Relaxed surfaces of PtSi64 (R-3m)

Miller indices refer to the conventional cell with roughly a = 15.5 Å, c = 19.0 Å. A slab's termination, or an adsorbate's site, needn't be the most stable one. Unless it was free, the lattice is the bulk crystal's, which may come from another functional.

A (10-11) slab (1 Pt and 64 Si atoms), relaxed in RPBE:
65
Lattice="11.0443 0 0 -0.0087 11.0443 0 0 0 23.9238" pbc="T T F"
Si 2.958 0.25 6.937
Si 0.248 2.958 6.937
Si 6.579 3.865 7.128
Si 3.86 6.582 7.128
Si 9.71 1.435 7.827
Si 8.227 5.398 7.756
Si 5.392 8.232 7.756
Si 1.427 9.711 7.827
Si 2.007 2.009 8.313
Si 10.356 4.635 8.382
Si 10.291 10.299 8.384
Si 4.627 10.36 8.382
Si 7.569 2.175 8.536
Si 4.908 4.912 8.536
Si 7.491 7.497 8.527
Si 2.17 7.571 8.536
Si 6.14 0.627 9.73
Si 3.406 3.408 9.702
Si 0.622 6.141 9.73
Si 0.704 0.705 9.779
Si 8.913 8.92 9.827
Si 8.917 3.518 9.974
Si 3.511 8.92 9.974
Si 6.189 6.194 10.077
Si 4.78 2.029 11.136
Si 2.025 4.782 11.136
Si 10.293 7.482 11.179
Si 7.474 10.299 11.179
Si 10.301 2.234 11.371
Si 7.606 4.863 11.404
Si 4.857 7.61 11.404
Si 2.226 10.303 11.371
Pt 11.018 11.027 11.962
Si 6.144 3.4 12.52
Si 3.395 6.146 12.52
Si 8.775 0.707 12.552
Si 0.7 8.775 12.552
Si 3.527 0.71 12.745
Si 0.707 3.527 12.745
Si 8.975 6.228 12.788
Si 6.221 8.98 12.788
Si 4.812 4.815 13.847
Si 7.49 2.089 13.95
Si 2.083 7.492 13.95
Si 2.088 2.09 14.097
Si 10.297 10.305 14.144
Si 10.379 4.869 14.194
Si 7.595 7.601 14.222
Si 4.861 10.383 14.194
Si 8.831 3.439 15.387
Si 3.509 3.512 15.396
Si 6.092 6.097 15.388
Si 3.432 8.834 15.387
Si 6.374 0.649 15.542
Si 0.71 0.711 15.54
Si 0.644 6.375 15.542
Si 8.993 9.001 15.611
Si 9.574 1.299 16.097
Si 1.291 9.575 16.097
Si 5.609 2.778 16.168
Si 2.773 5.611 16.168
Si 7.141 4.428 16.796
Si 4.422 7.145 16.796
Si 10.753 8.052 16.987
Si 8.043 10.759 16.987

A (10-11) slab with C added as an adsorbate (1 C, 1 Pt and 64 Si atoms), relaxed in RPBE with the first 41 atoms held:
66
Lattice="11.0443 0 0 -0.0087 11.0443 0 0 0 23.9238" pbc="T T F"
Si 2.958 0.25 5.687
Si 0.248 2.958 5.687
Si 6.579 3.865 5.878
Si 3.86 6.582 5.878
Si 8.227 5.398 6.506
Si 5.392 8.232 6.506
Si 9.71 1.435 6.577
Si 1.427 9.711 6.577
Si 2.007 2.009 7.063
Si 10.356 4.635 7.132
Si 10.291 10.299 7.134
Si 4.627 10.36 7.132
Si 7.569 2.175 7.286
Si 4.908 4.912 7.286
Si 7.491 7.497 7.277
Si 2.17 7.571 7.286
Si 6.14 0.627 8.48
Si 0.704 0.705 8.529
Si 3.406 3.408 8.452
Si 0.622 6.141 8.48
Si 8.913 8.92 8.577
Si 8.917 3.518 8.724
Si 3.511 8.92 8.724
Si 6.189 6.194 8.827
Si 4.78 2.029 9.886
Si 2.025 4.782 9.886
Si 10.293 7.482 9.929
Si 7.474 10.299 9.929
Si 10.301 2.234 10.121
Si 2.226 10.303 10.121
Si 7.606 4.863 10.154
Si 4.857 7.61 10.154
Pt 11.018 11.027 10.712
Si 8.775 0.707 11.302
Si 6.144 3.4 11.27
Si 3.395 6.146 11.27
Si 0.7 8.775 11.302
Si 3.527 0.71 11.495
Si 0.707 3.527 11.495
Si 8.975 6.228 11.538
Si 6.221 8.98 11.538
Si 4.808 4.779 12.644
Si 7.465 2.068 12.737
Si 2.071 7.464 12.694
Si 2.066 2.09 12.835
Si 10.401 4.886 12.916
Si 7.606 7.633 12.947
Si 10.463 10.133 12.913
Si 4.835 10.354 12.929
Si 8.897 3.451 14.125
Si 6.017 6.255 14.124
Si 3.377 8.837 14.118
Si 3.451 3.5 14.169
Si 6.3 0.636 14.293
Si 0.667 0.738 14.275
Si 0.619 6.389 14.294
Si 8.977 9.026 14.364
Si 1.252 9.609 14.836
Si 9.525 1.305 14.87
Si 2.723 5.605 14.912
Si 7.049 4.456 15.294
Si 5.273 2.489 15.362
Si 4.341 7.179 15.599
Si 7.998 10.775 15.712
Si 10.724 8.064 15.752
C 6.251 3.434 16.443

A (10-11) slab with C added as an adsorbate (1 C, 1 Pt and 64 Si atoms), relaxed in RPBE with the first 41 atoms held:
66
Lattice="11.0443 0 0 -0.0087 11.0443 0 0 0 23.9238" pbc="T T F"
Si 2.958 0.25 5.687
Si 0.248 2.958 5.687
Si 6.579 3.865 5.878
Si 3.86 6.582 5.878
Si 8.227 5.398 6.506
Si 5.392 8.232 6.506
Si 9.71 1.435 6.577
Si 1.427 9.711 6.577
Si 2.007 2.009 7.063
Si 10.356 4.635 7.132
Si 10.291 10.299 7.134
Si 4.627 10.36 7.132
Si 7.569 2.175 7.286
Si 4.908 4.912 7.286
Si 7.491 7.497 7.277
Si 2.17 7.571 7.286
Si 6.14 0.627 8.48
Si 0.704 0.705 8.529
Si 3.406 3.408 8.452
Si 0.622 6.141 8.48
Si 8.913 8.92 8.577
Si 8.917 3.518 8.724
Si 3.511 8.92 8.724
Si 6.189 6.194 8.827
Si 4.78 2.029 9.886
Si 2.025 4.782 9.886
Si 10.293 7.482 9.929
Si 7.474 10.299 9.929
Si 10.301 2.234 10.121
Si 2.226 10.303 10.121
Si 7.606 4.863 10.154
Si 4.857 7.61 10.154
Pt 11.018 11.027 10.712
Si 8.775 0.707 11.302
Si 6.144 3.4 11.27
Si 3.395 6.146 11.27
Si 0.7 8.775 11.302
Si 3.527 0.71 11.495
Si 0.707 3.527 11.495
Si 8.975 6.228 11.538
Si 6.221 8.98 11.538
Si 4.736 4.733 12.567
Si 7.466 2.07 12.75
Si 2.09 2.095 12.845
Si 2.119 7.43 12.765
Si 7.67 7.682 12.88
Si 10.532 10.089 12.926
Si 10.291 4.839 12.963
Si 4.881 10.391 12.973
Si 6.092 6.198 13.8
Si 0.628 0.754 14.242
Si 3.584 3.387 14.18
Si 3.501 8.798 14.208
Si 6.21 0.829 14.331
Si 8.624 3.591 14.273
Si 0.577 6.341 14.273
Si 8.957 9.083 14.351
Si 9.45 1.427 14.841
Si 1.332 9.655 14.891
Si 2.532 5.321 14.979
Si 6.457 4.273 15.428
Si 4.308 6.784 15.369
Si 10.753 8.111 15.634
Si 7.965 10.858 15.616
C 5.94 5.99 15.668
Si 5.044 2.36 15.802

A (10-11) slab with C added as an adsorbate (1 C, 1 Pt and 64 Si atoms), relaxed in RPBE with the first 41 atoms held:
66
Lattice="11.0443 0 0 -0.0087 11.0443 0 0 0 23.9238" pbc="T T F"
Si 2.958 0.25 5.687
Si 0.248 2.958 5.687
Si 6.579 3.865 5.878
Si 3.86 6.582 5.878
Si 8.227 5.398 6.506
Si 5.392 8.232 6.506
Si 9.71 1.435 6.577
Si 1.427 9.711 6.577
Si 2.007 2.009 7.063
Si 10.356 4.635 7.132
Si 10.291 10.299 7.134
Si 4.627 10.36 7.132
Si 7.569 2.175 7.286
Si 4.908 4.912 7.286
Si 7.491 7.497 7.277
Si 2.17 7.571 7.286
Si 6.14 0.627 8.48
Si 0.704 0.705 8.529
Si 3.406 3.408 8.452
Si 0.622 6.141 8.48
Si 8.913 8.92 8.577
Si 8.917 3.518 8.724
Si 3.511 8.92 8.724
Si 6.189 6.194 8.827
Si 4.78 2.029 9.886
Si 2.025 4.782 9.886
Si 10.293 7.482 9.929
Si 7.474 10.299 9.929
Si 10.301 2.234 10.121
Si 2.226 10.303 10.121
Si 7.606 4.863 10.154
Si 4.857 7.61 10.154
Pt 11.018 11.027 10.712
Si 8.775 0.707 11.302
Si 6.144 3.4 11.27
Si 3.395 6.146 11.27
Si 0.7 8.775 11.302
Si 3.527 0.71 11.495
Si 0.707 3.527 11.495
Si 8.975 6.228 11.538
Si 6.221 8.98 11.538
Si 4.843 4.844 12.577
Si 7.479 2.112 12.714
Si 2.057 2.041 12.777
Si 2.061 7.489 12.789
Si 7.6 7.573 12.94
Si 10.451 4.896 12.979
Si 4.861 10.403 12.962
Si 10.022 10.592 13.026
Si 3.541 3.454 13.903
Si 8.884 3.443 14.103
Si 6.169 6.067 14.136
Si 0.82 0.573 14.218
Si 3.574 8.761 14.195
Si 6.157 0.896 14.329
Si 9.202 8.758 14.312
Si 0.941 6.137 14.421
Si 1.455 9.449 14.903
Si 9.82 1.424 14.956
Si 8.186 10.811 14.993
Si 5.445 3.049 15.417
Si 3.095 5.337 15.433
Si 7.323 4.519 15.574
Si 4.632 7.172 15.625
C 3.753 3.655 15.771
Si 10.939 7.904 15.757

A (02-21) slab (2 Pt and 128 Si atoms), relaxed in RPBE:
130
Lattice="15.6251 0 0 -7.8126 13.5176 0 0 0 24.8295" pbc="T T F"
Si -1.892 6.434 6.761
Si 1.892 6.434 6.761
Si 0 10.14 6.794
Si 3.891 3.247 6.898
Si 11.734 3.247 6.898
Si 7.813 9.974 6.98
Si -1.938 13.42 7.103
Si 1.938 13.42 7.103
Si -1.763 8.727 7.361
Si 1.763 8.727 7.361
Si 0 3.185 7.833
Si 7.813 3.178 7.845
Si 3.746 5.431 7.88
Si 11.879 5.431 7.88
Si 5.753 6.624 7.873
Si 9.872 6.624 7.873
Si 0 12.301 7.88
Si -5.83 13.294 7.869
Si 5.83 13.294 7.869
Si 2.091 2.135 8.047
Si 5.722 2.119 7.96
Si 9.903 2.119 7.96
Si 13.534 2.135 8.047
Si 0 5.555 7.953
Si -3.749 12.248 8.045
Si 3.749 12.248 8.045
Si -3.697 9.853 8.102
Si 3.697 9.853 8.102
Si 7.813 5.508 8.189
Si 5.917 8.947 8.172
Si 9.708 8.947 8.172
Si 7.813 12.061 8.182
Pt 0 8.923 9.203
Si -2.31 9.282 10.074
Si 2.31 9.282 10.074
Si 3.918 5.628 10.322
Si 11.707 5.628 10.322
Si 0 12.377 10.283
Si 5.856 2.261 10.371
Si 9.769 2.261 10.371
Si 0 5.5 10.371
Si 1.925 2.242 10.469
Si 13.7 2.242 10.469
Si -3.981 12.479 10.462
Si 3.981 12.479 10.462
Si 7.813 5.617 10.604
Si 5.885 8.952 10.555
Si 9.741 8.952 10.555
Si 7.813 12.304 10.584
Si 7.813 1.115 11.08
Si -1.994 11.367 11.147
Si 1.994 11.367 11.147
Si -1.975 4.492 11.214
Si 1.975 4.492 11.214
Si 5.813 4.494 11.224
Si 9.812 4.494 11.224
Si 0 7.714 11.163
Si -3.881 7.847 11.191
Si 3.881 7.847 11.191
Si 0 1.068 11.288
Si 3.886 1.183 11.252
Si 11.739 1.183 11.252
Si -5.829 11.219 11.316
Si 5.829 11.219 11.316
Si 7.813 7.87 11.384
Si 7.813 1.118 13.445
Si 0 7.92 13.541
Si -1.983 11.286 13.513
Si 1.983 11.286 13.513
Si 3.881 1.141 13.638
Si 11.745 1.141 13.638
Si -1.975 4.496 13.615
Si 1.975 4.496 13.615
Si 5.813 4.494 13.605
Si 9.812 4.494 13.605
Si -3.886 7.805 13.577
Si 3.886 7.805 13.577
Si 0 1.274 13.666
Si 7.813 7.873 13.75
Si -5.818 11.138 13.683
Si 5.818 11.138 13.683
Si 7.813 3.371 14.225
Si 0 10.202 14.245
Si 5.885 0.036 14.275
Si 9.741 0.036 14.275
Si -1.925 6.747 14.36
Si 1.925 6.747 14.36
Si -3.831 10.026 14.368
Si 3.831 10.026 14.368
Si 3.918 3.36 14.508
Si 11.707 3.36 14.508
Si 0 3.488 14.459
Si 5.856 6.727 14.458
Si 9.769 6.727 14.458
Si 7.813 10.128 14.547
Si -5.503 13.224 14.756
Si 5.503 13.224 14.756
Pt 0 0.066 15.627
Si 7.813 3.48 16.641
Si 0 10.444 16.648
Si 5.917 0.041 16.657
Si 9.708 0.041 16.657
Si -4.116 12.652 16.728
Si 4.116 12.652 16.728
Si -2.091 6.853 16.782
Si 2.091 6.853 16.782
Si -4.064 10.258 16.785
Si 4.064 10.258 16.785
Si 0 3.433 16.876
Si 3.746 3.557 16.949
Si 11.879 3.557 16.949
Si 5.722 6.869 16.87
Si 9.903 6.869 16.87
Si 7.813 10.204 16.95
Si 5.753 2.364 16.956
Si 9.872 2.364 16.956
Si 0 5.803 16.996
Si 7.813 5.81 16.985
Si -1.983 9.212 16.961
Si 1.983 9.212 16.961
Si 1.763 0.261 17.468
Si 13.863 0.261 17.468
Si 5.874 9.086 17.726
Si 9.751 9.086 17.726
Si 0 12.531 17.85
Si 3.891 5.741 17.932
Si 11.734 5.741 17.932
Si 7.813 12.365 18.036
Si 1.892 2.554 18.068
Si 13.733 2.554 18.068

A (02-21) slab (2 Pt and 128 Si atoms), relaxed in RPBE:
130
Lattice="15.6251 0 0 -7.8126 13.5176 0 0 0 24.8295" pbc="T T F"
Si -1.895 6.447 6.77
Si 1.895 6.447 6.77
Si 0 10.135 6.781
Si 3.892 3.26 6.876
Si 11.733 3.26 6.876
Si 7.813 9.969 6.96
Si -1.948 13.433 7.213
Si 1.948 13.433 7.213
Si -1.77 8.736 7.371
Si 1.77 8.736 7.371
Si 0 3.213 7.82
Si 7.813 3.202 7.836
Si -5.846 13.325 7.816
Si 5.846 13.325 7.816
Si 3.751 5.435 7.882
Si 11.874 5.435 7.882
Si 5.753 6.636 7.863
Si 9.872 6.636 7.863
Si 0 12.282 7.89
Si 2.088 2.158 8.03
Si 5.717 2.157 7.976
Si 9.908 2.157 7.976
Si 13.537 2.158 8.03
Si 0 5.574 7.959
Si -3.699 9.863 8.111
Si 3.699 9.863 8.111
Si 7.813 12.082 8.114
Si -3.781 12.254 8.091
Si 3.781 12.254 8.091
Si 7.813 5.525 8.173
Si 5.92 8.956 8.167
Si 9.705 8.956 8.167
Pt 0 8.924 9.205
Si -2.308 9.281 10.082
Si 2.308 9.281 10.082
Si 3.916 5.626 10.317
Si 11.709 5.626 10.317
Si 0 12.378 10.301
Si 5.851 2.261 10.384
Si 9.774 2.261 10.384
Si 0 5.506 10.376
Si 1.927 2.243 10.456
Si 13.699 2.243 10.456
Si 5.885 8.953 10.55
Si 9.74 8.953 10.55
Si 7.813 12.324 10.526
Si -3.959 12.472 10.497
Si 3.959 12.472 10.497
Si 7.813 5.617 10.593
Si 7.813 1.118 11.084
Si -1.977 4.491 11.214
Si 1.977 4.491 11.214
Si 5.813 4.496 11.224
Si 9.812 4.496 11.224
Si 0 7.719 11.173
Si -3.882 7.844 11.187
Si 3.882 7.844 11.187
Si -1.982 11.355 11.173
Si 1.982 11.355 11.173
Si 0 1.074 11.272
Si 3.882 1.184 11.257
Si 11.743 1.184 11.257
Si -5.842 11.229 11.29
Si 5.842 11.229 11.29
Si 7.813 7.87 11.379
Si 7.813 1.118 13.451
Si -1.97 11.277 13.539
Si 1.97 11.277 13.539
Si 3.882 1.144 13.642
Si 11.743 1.144 13.642
Si -1.977 4.497 13.616
Si 1.977 4.497 13.616
Si 5.813 4.492 13.605
Si 9.812 4.492 13.605
Si -3.882 7.804 13.572
Si 3.882 7.804 13.572
Si 0 7.914 13.558
Si 0 1.269 13.657
Si 7.813 7.87 13.745
Si -5.83 11.15 13.656
Si 5.83 11.15 13.656
Si 7.813 3.371 14.237
Si 5.885 0.035 14.28
Si 9.74 0.035 14.28
Si -3.853 10.034 14.332
Si 3.853 10.034 14.332
Si 0 10.182 14.304
Si -1.927 6.745 14.374
Si 1.927 6.745 14.374
Si 5.851 6.727 14.446
Si 9.774 6.727 14.446
Si 3.916 3.362 14.512
Si 11.709 3.362 14.512
Si 0 3.482 14.453
Si 7.813 10.128 14.529
Si -5.505 13.225 14.748
Si 5.505 13.225 14.748
Pt 0 0.064 15.625
Si 5.92 0.032 16.662
Si 9.705 0.032 16.662
Si 7.813 3.463 16.657
Si -4.031 10.251 16.738
Si 4.031 10.251 16.738
Si 0 10.424 16.716
Si -4.113 12.642 16.718
Si 4.113 12.642 16.718
Si -2.088 6.83 16.799
Si 2.088 6.83 16.799
Si 0 3.414 16.87
Si 3.751 3.553 16.947
Si 11.874 3.553 16.947
Si 5.717 6.831 16.853
Si 9.908 6.831 16.853
Si 7.813 10.223 16.939
Si 5.753 2.352 16.967
Si 9.872 2.352 16.967
Si 0 5.775 17.01
Si 7.813 5.786 16.993
Si -1.967 9.18 17.013
Si 1.967 9.18 17.013
Si 1.77 0.252 17.459
Si 13.856 0.252 17.459
Si 5.865 9.072 17.616
Si 9.761 9.072 17.616
Si 0 12.536 17.869
Si 3.892 5.728 17.954
Si 11.733 5.728 17.954
Si 7.813 12.37 18.048
Si 1.895 2.541 18.06
Si 13.73 2.541 18.06

A (02-21) slab with C added as an adsorbate (1 C, 2 Pt and 128 Si atoms), relaxed in RPBE with the first 81 atoms held:
131
Lattice="-7.8126 13.5176 0 -7.8126 -13.5176 0 0 0 24.8295" pbc="T T F"
Si -9.708 -7.071 5.52
Si -5.917 -7.071 5.52
Si -7.813 -3.382 5.531
Si -11.733 3.26 5.626
Si -3.892 3.26 5.626
Si -7.813 9.969 5.71
Si -9.761 -0.084 5.963
Si -5.865 -0.084 5.963
Si -9.582 -4.781 6.121
Si -6.043 -4.781 6.121
Si -7.813 -10.304 6.57
Si -7.813 -1.235 6.64
Si -13.658 -0.192 6.566
Si -1.967 -0.192 6.566
Si -7.813 3.202 6.586
Si -11.874 5.435 6.632
Si -3.751 5.435 6.632
Si -9.872 6.636 6.613
Si -5.753 6.636 6.613
Si -7.813 -7.943 6.709
Si -9.908 2.157 6.726
Si -5.717 2.157 6.726
Si -11.594 -1.263 6.841
Si -4.031 -1.263 6.841
Si -13.537 2.158 6.78
Si -2.088 2.158 6.78
Si -11.512 -3.654 6.861
Si -4.113 -3.654 6.861
Si -7.813 5.525 6.923
Si -9.705 8.956 6.917
Si -5.92 8.956 6.917
Si -7.813 12.082 6.864
Pt -7.813 -4.593 7.955
Si -10.12 -4.237 8.832
Si -5.505 -4.237 8.832
Si -7.813 -8.012 9.126
Si -7.813 -1.14 9.051
Si -9.774 2.261 9.134
Si -5.851 2.261 9.134
Si -11.709 5.626 9.067
Si -3.916 5.626 9.067
Si -11.772 -1.046 9.247
Si -3.853 -1.046 9.247
Si -13.699 2.243 9.206
Si -1.927 2.243 9.206
Si -7.813 5.617 9.343
Si -9.74 8.953 9.3
Si -5.885 8.953 9.3
Si -7.813 12.324 9.276
Si -7.813 1.118 9.834
Si -7.813 -5.799 9.923
Si -11.695 -5.673 9.937
Si -3.931 -5.673 9.937
Si -9.795 -2.162 9.923
Si -5.83 -2.162 9.923
Si -7.813 -12.443 10.022
Si -9.789 -9.026 9.964
Si -5.836 -9.026 9.964
Si -13.655 -2.289 10.04
Si -1.97 -2.289 10.04
Si -11.743 1.184 10.007
Si -3.882 1.184 10.007
Si -9.812 4.496 9.974
Si -5.813 4.496 9.974
Si -7.813 7.87 10.129
Si -7.813 1.118 12.201
Si -11.694 -5.713 12.322
Si -3.931 -5.713 12.322
Si -7.813 -5.604 12.308
Si -9.783 -2.241 12.289
Si -5.842 -2.241 12.289
Si -7.813 -12.248 12.407
Si -9.789 -9.021 12.366
Si -5.836 -9.021 12.366
Si -13.643 -2.367 12.406
Si -1.982 -2.367 12.406
Si -11.743 1.144 12.392
Si -3.882 1.144 12.392
Si -9.812 4.492 12.355
Si -5.813 4.492 12.355
Si -7.813 7.87 12.495
Si -7.813 -3.339 13.039
Si -9.74 0.034 13.043
Si -5.885 0.034 13.043
Si -7.813 3.363 12.999
Si -7.813 -9.99 13.101
Si -9.739 -6.771 13.117
Si -5.887 -6.771 13.117
Si -11.662 -3.489 13.08
Si -3.963 -3.489 13.08
Si -9.776 6.721 13.208
Si -5.849 6.721 13.208
Si -11.733 3.352 13.264
Si -3.892 3.352 13.264
Si -7.813 10.12 13.277
Si -13.352 -0.277 13.512
Si -2.273 -0.277 13.512
Pt -7.813 -13.268 14.547
C -7.813 -9.514 14.882
Si -7.813 -7.784 15.389
Si -7.813 -3.182 15.444
Si -11.921 -1.001 15.437
Si -3.705 -1.001 15.437
Si -9.708 -0.06 15.435
Si -5.917 -0.06 15.435
Si -7.813 3.382 15.422
Si -9.925 -6.764 15.545
Si -5.7 -6.764 15.545
Si -11.879 -3.389 15.479
Si -3.746 -3.389 15.479
Si -9.909 6.77 15.618
Si -5.716 6.77 15.618
Si -9.789 -4.419 15.717
Si -5.836 -4.419 15.717
Si -11.891 3.426 15.704
Si -3.735 3.426 15.704
Si -7.813 5.711 15.741
Si -7.813 10.032 15.672
Si -9.864 2.252 15.752
Si -5.761 2.252 15.752
Si -7.813 -10.937 16.019
Si -13.79 0.035 16.387
Si -1.835 0.035 16.387
Si -9.769 8.977 16.521
Si -5.856 8.977 16.521
Si -7.813 -1.087 16.624
Si -11.737 5.616 16.689
Si -3.889 5.616 16.689
Si -7.813 12.187 16.733
Si -13.552 2.267 17.086
Si -2.073 2.267 17.086

A (02-21) slab with C added as an adsorbate (1 C, 2 Pt and 128 Si atoms), relaxed in RPBE with the first 81 atoms held:
131
Lattice="-7.8126 13.5176 0 -7.8126 -13.5176 0 0 0 24.8295" pbc="T T F"
Si -9.708 -7.071 5.52
Si -5.917 -7.071 5.52
Si -7.813 -3.382 5.531
Si -11.733 3.26 5.626
Si -3.892 3.26 5.626
Si -7.813 9.969 5.71
Si -9.761 -0.084 5.963
Si -5.865 -0.084 5.963
Si -9.582 -4.781 6.121
Si -6.043 -4.781 6.121
Si -7.813 -10.304 6.57
Si -7.813 -1.235 6.64
Si -13.658 -0.192 6.566
Si -1.967 -0.192 6.566
Si -7.813 3.202 6.586
Si -11.874 5.435 6.632
Si -3.751 5.435 6.632
Si -9.872 6.636 6.613
Si -5.753 6.636 6.613
Si -7.813 -7.943 6.709
Si -9.908 2.157 6.726
Si -5.717 2.157 6.726
Si -11.594 -1.263 6.841
Si -4.031 -1.263 6.841
Si -13.537 2.158 6.78
Si -2.088 2.158 6.78
Si -11.512 -3.654 6.861
Si -4.113 -3.654 6.861
Si -7.813 5.525 6.923
Si -9.705 8.956 6.917
Si -5.92 8.956 6.917
Si -7.813 12.082 6.864
Pt -7.813 -4.593 7.955
Si -10.12 -4.237 8.832
Si -5.505 -4.237 8.832
Si -7.813 -8.012 9.126
Si -7.813 -1.14 9.051
Si -9.774 2.261 9.134
Si -5.851 2.261 9.134
Si -11.709 5.626 9.067
Si -3.916 5.626 9.067
Si -11.772 -1.046 9.247
Si -3.853 -1.046 9.247
Si -13.699 2.243 9.206
Si -1.927 2.243 9.206
Si -7.813 5.617 9.343
Si -9.74 8.953 9.3
Si -5.885 8.953 9.3
Si -7.813 12.324 9.276
Si -7.813 1.118 9.834
Si -7.813 -5.799 9.923
Si -11.695 -5.673 9.937
Si -3.931 -5.673 9.937
Si -9.795 -2.162 9.923
Si -5.83 -2.162 9.923
Si -7.813 -12.443 10.022
Si -9.789 -9.026 9.964
Si -5.836 -9.026 9.964
Si -13.655 -2.289 10.04
Si -1.97 -2.289 10.04
Si -11.743 1.184 10.007
Si -3.882 1.184 10.007
Si -9.812 4.496 9.974
Si -5.813 4.496 9.974
Si -7.813 7.87 10.129
Si -7.813 1.118 12.201
Si -11.694 -5.713 12.322
Si -3.931 -5.713 12.322
Si -7.813 -5.604 12.308
Si -9.783 -2.241 12.289
Si -5.842 -2.241 12.289
Si -7.813 -12.248 12.407
Si -9.789 -9.021 12.366
Si -5.836 -9.021 12.366
Si -13.643 -2.367 12.406
Si -1.982 -2.367 12.406
Si -11.743 1.144 12.392
Si -3.882 1.144 12.392
Si -9.812 4.492 12.355
Si -5.813 4.492 12.355
Si -7.813 7.87 12.495
Si -9.745 0.022 12.941
Si -7.814 3.38 12.937
Si -5.885 0.026 13.047
Si -9.742 -6.772 13.104
Si -11.672 -3.479 13.067
Si -3.945 -3.466 13.11
Si -7.827 -3.324 13.09
Si -7.797 -10.042 13.226
Si -5.887 -6.775 13.171
Si -9.79 6.719 13.208
Si -5.84 6.727 13.19
Si -3.967 3.338 13.292
Si -11.693 3.362 13.265
Si -7.802 10.128 13.29
Si -13.347 -0.278 13.464
Si -2.254 -0.264 13.477
Pt -7.787 -13.398 14.416
Si -9.771 -0.198 15.26
Si -7.571 3.443 15.282
Si -12.011 -0.91 15.425
Si -5.541 0.386 15.369
Si -5.281 2.709 15.391
Si -9.756 -6.628 15.502
Si -11.825 -3.277 15.475
Si -3.851 -3.287 15.486
Si -7.83 -2.967 15.514
Si -3.557 -0.893 15.491
Si -7.577 -10.062 15.634
Si -5.748 -6.381 15.609
Si -5.661 6.742 15.603
Si -11.56 3.289 15.697
Si -9.72 6.993 15.652
Si -7.953 10.232 15.715
Si -7.666 -7.698 15.773
Si -9.729 -4.29 15.756
Si -11.643 5.697 15.798
Si -7.756 5.714 15.822
C -8.379 -1.231 15.928
Si -5.949 9.043 15.93
Si -9.304 2.008 16.102
Si -3.392 3.787 16.076
Si -13.822 0.301 16.232
Si -1.692 0.276 16.27
Si -5.863 -4.087 16.539
Si -7.58 0.187 16.706
Si -9.853 9.156 16.685
Si -3.713 5.984 16.825
Si -7.745 12.388 16.821
Si -13.53 2.569 16.905
Si -1.596 2.57 16.911

A (02-21) slab with C added as an adsorbate (1 C, 2 Pt and 128 Si atoms), relaxed in RPBE with the first 81 atoms held:
131
Lattice="-7.8126 13.5176 0 -7.8126 -13.5176 0 0 0 24.8295" pbc="T T F"
Si -9.708 -7.071 5.52
Si -5.917 -7.071 5.52
Si -7.813 -3.382 5.531
Si -11.733 3.26 5.626
Si -3.892 3.26 5.626
Si -7.813 9.969 5.71
Si -9.761 -0.084 5.963
Si -5.865 -0.084 5.963
Si -9.582 -4.781 6.121
Si -6.043 -4.781 6.121
Si -7.813 -10.304 6.57
Si -7.813 -1.235 6.64
Si -13.658 -0.192 6.566
Si -1.967 -0.192 6.566
Si -7.813 3.202 6.586
Si -11.874 5.435 6.632
Si -3.751 5.435 6.632
Si -9.872 6.636 6.613
Si -5.753 6.636 6.613
Si -7.813 -7.943 6.709
Si -9.908 2.157 6.726
Si -5.717 2.157 6.726
Si -11.594 -1.263 6.841
Si -4.031 -1.263 6.841
Si -13.537 2.158 6.78
Si -2.088 2.158 6.78
Si -11.512 -3.654 6.861
Si -4.113 -3.654 6.861
Si -7.813 5.525 6.923
Si -9.705 8.956 6.917
Si -5.92 8.956 6.917
Si -7.813 12.082 6.864
Pt -7.813 -4.593 7.955
Si -10.12 -4.237 8.832
Si -5.505 -4.237 8.832
Si -7.813 -8.012 9.126
Si -7.813 -1.14 9.051
Si -9.774 2.261 9.134
Si -5.851 2.261 9.134
Si -11.709 5.626 9.067
Si -3.916 5.626 9.067
Si -11.772 -1.046 9.247
Si -3.853 -1.046 9.247
Si -13.699 2.243 9.206
Si -1.927 2.243 9.206
Si -7.813 5.617 9.343
Si -9.74 8.953 9.3
Si -5.885 8.953 9.3
Si -7.813 12.324 9.276
Si -7.813 1.118 9.834
Si -7.813 -5.799 9.923
Si -11.695 -5.673 9.937
Si -3.931 -5.673 9.937
Si -9.795 -2.162 9.923
Si -5.83 -2.162 9.923
Si -7.813 -12.443 10.022
Si -9.789 -9.026 9.964
Si -5.836 -9.026 9.964
Si -13.655 -2.289 10.04
Si -1.97 -2.289 10.04
Si -11.743 1.184 10.007
Si -3.882 1.184 10.007
Si -9.812 4.496 9.974
Si -5.813 4.496 9.974
Si -7.813 7.87 10.129
Si -7.813 1.118 12.201
Si -11.694 -5.713 12.322
Si -3.931 -5.713 12.322
Si -7.813 -5.604 12.308
Si -9.783 -2.241 12.289
Si -5.842 -2.241 12.289
Si -7.813 -12.248 12.407
Si -9.789 -9.021 12.366
Si -5.836 -9.021 12.366
Si -13.643 -2.367 12.406
Si -1.982 -2.367 12.406
Si -11.743 1.144 12.392
Si -3.882 1.144 12.392
Si -9.812 4.492 12.355
Si -5.813 4.492 12.355
Si -7.813 7.87 12.495
Si -9.743 0.032 13.035
Si -5.882 0.032 13.036
Si -7.813 3.372 12.998
Si -9.739 -6.768 13.134
Si -5.886 -6.769 13.134
Si -11.666 -3.474 13.057
Si -3.959 -3.474 13.057
Si -7.812 -3.337 13.062
Si -7.813 -10.033 13.199
Si -9.776 6.727 13.195
Si -5.849 6.727 13.194
Si -11.709 3.368 13.258
Si -3.917 3.368 13.259
Si -7.812 10.107 13.255
Si -13.368 -0.266 13.486
Si -2.261 -0.267 13.485
Pt -7.816 -13.379 14.468
C -7.812 9.713 15.076
Si -11.947 -3.226 15.424
Si -3.676 -3.226 15.425
Si -9.728 0.012 15.418
Si -5.895 0.013 15.418
Si -7.811 3.396 15.424
Si -7.812 -3.098 15.47
Si -11.982 -0.833 15.471
Si -3.641 -0.833 15.472
Si -7.812 -10.023 15.605
Si -9.922 -6.644 15.563
Si -5.702 -6.645 15.564
Si -9.881 6.765 15.605
Si -5.743 6.765 15.605
Si -9.888 2.332 15.731
Si -5.734 2.332 15.731
Si -11.846 3.611 15.684
Si -3.777 3.611 15.685
Si -7.812 -7.663 15.752
Si -9.858 -4.302 15.8
Si -5.766 -4.303 15.801
Si -7.812 5.701 15.786
Si -9.423 9.085 15.908
Si -6.2 9.086 15.904
Si -13.847 0.374 16.254
Si -1.779 0.372 16.265
Si -7.812 -0.989 16.622
Si -11.731 5.767 16.749
Si -3.893 5.768 16.749
Si -13.718 2.669 16.815
Si -1.906 2.67 16.816
Si -7.81 10.365 16.978
Si -7.81 12.739 17.191
